Relaxed point defects in Y2GePt (Amm2)

Each is one defect in a periodic cell, named by the atoms that it adds and removes. Nearby atoms may have rearranged, and its site needn't be the most stable one. Unless it was free, the lattice is the bulk crystal's, which may come from another functional.

One Pt vacancy (Ge12Pt11Y24), relaxed in r2SCAN:
47
Lattice="0 0 10.8545 8.5041 5.8906 -5.4273 -17.0082 0 -21.7091" pbc="T T T"
Y -10.616 3.942 -23.233
Y -8.587 3.831 -20.221
Y -10.644 1.949 -17.806
Ge -8.509 3.931 -17.182
Ge -16.995 0 -17.106
Pt -10.622 3.94 -15.377
Pt -6.378 3.934 -15.337
Y -8.501 1.956 -14.796
Y -12.673 2.059 -14.793
Y -10.638 0 -12.389
Y -2.14 3.942 -12.379
Y -6.378 3.946 -12.328
Y -14.882 0 -12.138
Ge -12.751 1.96 -11.755
Ge -8.497 1.955 -11.757
Pt -10.638 1.951 -9.95
Pt -6.378 2.002 -9.938
Y -8.501 0 -9.377
Y -4.169 3.831 -9.366
Y 0.003 3.935 -9.369
Y -12.756 0 -9.315
Y -2.112 1.949 -6.952
Y -6.378 1.975 -6.963
Ge -12.769 0 -6.252
Ge -8.512 0 -6.32
Ge -4.247 3.931 -6.328
Ge 0.007 3.936 -6.33
Pt -10.65 0 -4.501
Pt -6.378 0 -4.525
Pt -2.134 3.94 -4.523
Pt 2.126 3.889 -4.511
Y -4.255 1.956 -3.941
Y -0.083 2.059 -3.939
Y -6.378 0 -1.544
Y -2.119 0 -1.534
Y 2.126 3.916 -1.536
Ge -4.259 1.955 -0.902
Ge -0.005 1.96 -0.901
Pt -2.118 1.951 0.905
Pt 2.126 1.956 0.944
Y -4.256 0 1.478
Y 0 0 1.54
Y 4.249 3.935 1.486
Y 2.126 1.945 3.953
Ge -4.244 0 4.534
Ge 4.245 3.936 4.525
Pt -2.106 0 6.353
